Relaxed structures: Ga(010) on Sc2O3(110) (bixbyite structure)

The metal film is strained to fit the substrate, and the learned potential PET-MAD placed it. DFT then relaxed the substrate's upper half and the film's two nearest planes, with the rest of the film rigid.

The strained film alone (84 Ga atoms), relaxed in r2SCAN+rVV10:
84
Lattice="5.6656 8.0123 0 -11.3311 8.0123 0 0 0 35.0539" pbc="T T F"
Ga -0.958 1.274 19.226
Ga -8.793 7.249 19.617
Ga -6.281 8.603 19.636
Ga -7.694 10.908 19.84
Ga 1.911 6.004 19.935
Ga 0.251 8.158 19.855
Ga 4.299 6.948 20.122
Ga -2.789 2.659 20.33
Ga -10.022 9.749 20.285
Ga -4.788 13.43 20.677
Ga -4.051 9.198 20.972
Ga -2.021 7.384 21.148
Ga -5.603 4.476 21.25
Ga -0.701 3.494 21.739
Ga 1.834 3.842 21.822
Ga -2.845 4.942 21.775
Ga -7.249 6.303 21.811
Ga 2.257 8.057 21.769
Ga -7.882 8.862 21.833
Ga -1.62 9.814 21.841
Ga -3.062 11.912 21.774
Ga -7.233 13.015 21.843
Ga 0.097 6.024 21.886
Ga 0.852 10.2 21.927
Ga -5.811 10.838 21.851
Ga -4.621 6.886 21.963
Ga -10.267 7.655 22.043
Ga -1.056 0.979 22.068
Ga -0.804 2.221 24.279
Ga 1.487 3.16 24.279
Ga -2.56 4.304 24.279
Ga -6.607 5.449 24.279
Ga 0.006 6.8 24.279
Ga 2.296 7.738 24.279
Ga -4.041 7.944 24.279
Ga -1.751 8.883 24.279
Ga -8.088 9.089 24.279
Ga -5.798 10.027 24.279
Ga 0.815 11.378 24.279
Ga -3.232 12.523 24.279
Ga -7.279 13.667 24.279
Ga -4.988 14.606 24.279
Ga -0.399 4.51 25.704
Ga 1.891 5.449 25.704
Ga -4.446 5.655 25.704
Ga -2.155 6.593 25.704
Ga -8.493 6.8 25.704
Ga -6.202 7.738 25.704
Ga 4.457 7.944 25.704
Ga -10.249 8.883 25.704
Ga 0.41 9.089 25.704
Ga 2.701 10.027 25.704
Ga -3.636 10.233 25.704
Ga -1.346 11.172 25.704
Ga -7.683 11.378 25.704
Ga -5.393 12.316 25.704
Ga -2.827 2.793 28.061
Ga -0.537 3.732 28.061
Ga -4.583 4.876 28.061
Ga 2.029 6.227 28.061
Ga 4.32 7.166 28.061
Ga -2.018 7.372 28.061
Ga 0.273 8.31 28.061
Ga -6.065 8.517 28.061
Ga -3.774 9.455 28.061
Ga -10.111 9.661 28.061
Ga -7.821 10.6 28.061
Ga -1.208 11.95 28.061
Ga -5.255 13.095 28.061
Ga -2.965 14.033 28.061
Ga -0.941 1.443 29.486
Ga 1.624 3.938 29.486
Ga -2.422 5.083 29.486
Ga -0.132 6.021 29.486
Ga -6.469 6.227 29.486
Ga -4.179 7.166 29.486
Ga -8.226 8.31 29.486
Ga 2.434 8.517 29.486
Ga -1.613 9.661 29.486
Ga 0.677 10.6 29.486
Ga -5.66 10.806 29.486
Ga -3.369 11.744 29.486
Ga -7.416 12.889 29.486
Ga -4.851 15.384 29.486

The substrate's slab alone (96 O and 64 Sc atoms), relaxed in r2SCAN+rVV10:
160
Lattice="5.6656 8.0123 0 -11.3311 8.0123 0 0 0 35.0539" pbc="T T F"
O -3.72 6.732 5.508
O -5.975 9.213 5.5
O 2.523 9.213 5.5
O -6.553 14.744 5.508
Sc 1.056 5.086 5.617
O -8.065 7.026 5.58
O 0.433 7.026 5.58
Sc -1.777 13.098 5.617
O 2.112 3.327 5.669
O -0.721 11.339 5.669
O -0.839 4.728 5.83
Sc -1.653 6.725 5.796
Sc -7.3 10.675 5.794
Sc 1.199 10.674 5.794
O -3.671 12.741 5.83
Sc -4.486 14.737 5.796
O -10.475 8.684 5.874
O -1.977 8.684 5.874
Sc -4.054 8.734 5.96
Sc 4.444 8.734 5.96
O -3.653 3.979 7
Sc -6.903 7.855 7.01
Sc 1.595 7.855 7.01
O -6.486 11.991 7
Sc 1.361 2.012 7.245
O -6.36 5.746 7.156
O 2.139 5.746 7.156
Sc -1.472 10.024 7.245
O -0.69 2.316 7.304
Sc -4.261 5.977 7.326
O -3.523 10.328 7.304
Sc -7.094 13.989 7.326
O -7.857 9.677 7.42
O 0.641 9.677 7.42
Sc -1.625 4.112 7.621
Sc -4.458 12.124 7.621
O -2.196 6.198 7.683
O -4.843 7.965 7.674
O 3.655 7.965 7.674
O -5.028 14.211 7.683
O -7.677 7.304 8.915
O 0.821 7.304 8.915
O -10.514 8.743 8.933
O -2.015 8.743 8.933
Sc -7.31 11.159 8.887
Sc 1.189 11.159 8.887
O 1.894 3.238 8.996
O -0.939 11.25 8.996
Sc -1.202 1.279 9.107
Sc -6.884 5.287 9.134
Sc 1.614 5.287 9.134
Sc -4.035 9.291 9.107
O -0.41 4.862 9.195
O -3.243 12.874 9.195
O -2.437 3.002 9.269
O -4.722 5.174 9.267
O -5.269 11.015 9.269
O -7.555 13.187 9.267
Sc -9.705 6.878 9.362
Sc -1.206 6.878 9.362
O -4.995 8.108 10.507
O 3.503 8.108 10.507
Sc -9.721 9.876 10.559
Sc -1.223 9.876 10.559
O -7.57 10.054 10.587
O 0.928 10.054 10.587
Sc -1.422 4.009 10.836
O -2.42 5.863 10.77
Sc -7.082 8.01 10.808
Sc 1.416 8.01 10.808
Sc -4.255 12.021 10.836
O -5.253 13.876 10.77
O -0.412 2.149 10.91
O -3.245 10.161 10.91
O -6.601 5.97 11.083
O 1.897 5.97 11.083
Sc -4.452 6.153 11.085
Sc 4.046 6.153 11.085
O -9.168 7.912 11.157
O -0.669 7.912 11.157
Sc -1.623 1.147 12.319
Sc -4.455 9.16 12.319
O 1.894 2.821 12.402
O -0.41 4.99 12.41
O -0.939 10.833 12.402
O -3.243 13.002 12.41
O -2.429 3.14 12.473
O -5.262 11.152 12.473
Sc -1.621 6.715 12.57
Sc -7.292 10.733 12.59
Sc 1.207 10.733 12.59
Sc -4.453 14.727 12.57
O -4.739 4.774 12.662
O -3.655 7.283 12.732
O 4.843 7.283 12.732
O -6.488 8.734 12.72
O 2.011 8.734 12.72
O -7.571 12.787 12.662
Sc -6.884 4.873 12.848
Sc 1.614 4.873 12.848
O -0.678 1.776 14.045
O -9.3 7.995 13.977
O -0.802 7.995 13.977
O -3.511 9.788 14.045
Sc -1.214 3.85 14.051
Sc -4.047 11.862 14.051
Sc 1.414 2.002 14.259
Sc -4.259 6.008 14.293
Sc 4.239 6.008 14.293
O -6.333 6.34 14.259
O 2.166 6.34 14.259
Sc -1.419 10.014 14.259
O -2.172 5.66 14.366
O -5.005 13.672 14.366
Sc -7.302 8.164 14.513
Sc 1.196 8.164 14.513
O -7.841 10.243 14.574
O 0.657 10.243 14.574
O 0.822 4.009 14.651
O -2.011 12.021 14.651
Sc -1.652 7.105 15.805
Sc -4.485 15.118 15.805
O -2.045 3.248 15.867
O -4.858 4.715 15.919
O -3.761 7.241 15.9
O 4.737 7.241 15.9
O -4.877 11.261 15.867
O -7.69 12.728 15.919
Sc -1.217 1.267 16.063
Sc -6.862 5.294 16.142
Sc 1.636 5.294 16.142
O -10.402 9.21 16.133
O -1.903 9.21 16.133
Sc -4.05 9.279 16.063
O -8.081 7.011 16.218
O 0.417 7.011 16.218
O -6.116 8.893 16.156
O 2.382 8.893 16.156
Sc -6.947 10.852 16.459
Sc 1.552 10.852 16.459
O 0.706 4.085 17.477
Sc -4.012 5.781 17.463
O -1.918 5.99 17.459
O -2.127 12.097 17.477
Sc -6.845 13.793 17.463
O -4.751 14.003 17.459
Sc -1.466 3.984 17.646
Sc -7.094 7.987 17.609
Sc 1.405 7.986 17.609
Sc -4.298 11.996 17.646
Sc 1.151 2.216 17.805
O -5.894 6.429 17.837
O 2.604 6.429 17.837
O -8.177 9.72 17.815
O 0.322 9.72 17.815
Sc -1.681 10.229 17.805
O -0.846 1.957 17.983
O -3.678 9.97 17.983
O -3.442 3.921 18.063
O -6.275 11.934 18.063

The strained film alone (84 Ga atoms), relaxed in r2SCAN+rVV10:
84
Lattice="5.6656 8.0123 0 -11.3311 8.0123 0 0 0 35.0539" pbc="T T F"
Ga -1.973 3.074 19.817
Ga 0.396 4.054 19.815
Ga -3.651 5.199 19.815
Ga -7.698 6.344 19.815
Ga 2.883 6.508 19.817
Ga 5.252 7.488 19.815
Ga -1.164 7.653 19.817
Ga 1.205 8.633 19.815
Ga -5.211 8.798 19.817
Ga -2.842 9.777 19.815
Ga -9.257 9.942 19.817
Ga -6.889 10.922 19.815
Ga -0.354 12.231 19.817
Ga -4.401 13.376 19.817
Ga 0.001 1.783 21.467
Ga -4.046 2.927 21.467
Ga 2.473 4.188 21.471
Ga -1.573 5.332 21.471
Ga 0.81 6.361 21.467
Ga -5.62 6.477 21.471
Ga -3.236 7.506 21.467
Ga -9.667 7.622 21.471
Ga -7.283 8.651 21.467
Ga 3.283 8.766 21.471
Ga -0.764 9.911 21.471
Ga -4.811 11.056 21.471
Ga -2.427 12.084 21.467
Ga -6.474 13.229 21.467
Ga 0.096 2.51 23.91
Ga 2.386 3.449 23.91
Ga -3.951 3.655 23.91
Ga -1.66 4.593 23.91
Ga -5.707 5.738 23.91
Ga 0.905 7.089 23.91
Ga 3.196 8.027 23.91
Ga -3.142 8.233 23.91
Ga -0.851 9.172 23.91
Ga -7.188 9.378 23.91
Ga -4.898 10.316 23.91
Ga -2.332 12.812 23.91
Ga -6.379 13.956 23.91
Ga -4.088 14.895 23.91
Ga -0.309 0.221 25.335
Ga -2.065 2.304 25.335
Ga 0.501 4.799 25.335
Ga 2.791 5.738 25.335
Ga -3.546 5.944 25.335
Ga -1.256 6.882 25.335
Ga -7.593 7.089 25.335
Ga -5.303 8.027 25.335
Ga -9.349 9.172 25.335
Ga 1.31 9.378 25.335
Ga -2.737 10.522 25.335
Ga -0.446 11.461 25.335
Ga -6.784 11.667 25.335
Ga -4.493 12.605 25.335
Ga -1.928 3.082 27.692
Ga 0.363 4.021 27.692
Ga -5.974 4.227 27.692
Ga -3.684 5.165 27.692
Ga -7.731 6.31 27.692
Ga 2.929 6.516 27.692
Ga 5.219 7.455 27.692
Ga -1.118 7.661 27.692
Ga 1.172 8.599 27.692
Ga -5.165 8.805 27.692
Ga -2.874 9.744 27.692
Ga -9.212 9.95 27.692
Ga -6.921 10.889 27.692
Ga -4.356 13.384 27.692
Ga -0.042 1.732 29.117
Ga 2.524 4.227 29.117
Ga -1.523 5.372 29.117
Ga 0.768 6.31 29.117
Ga -5.57 6.516 29.117
Ga -3.279 7.455 29.117
Ga -9.616 7.661 29.117
Ga -7.326 8.599 29.117
Ga 3.333 8.805 29.117
Ga -0.713 9.95 29.117
Ga 1.577 10.889 29.117
Ga -4.76 11.095 29.117
Ga -2.47 12.033 29.117
Ga -6.517 13.178 29.117
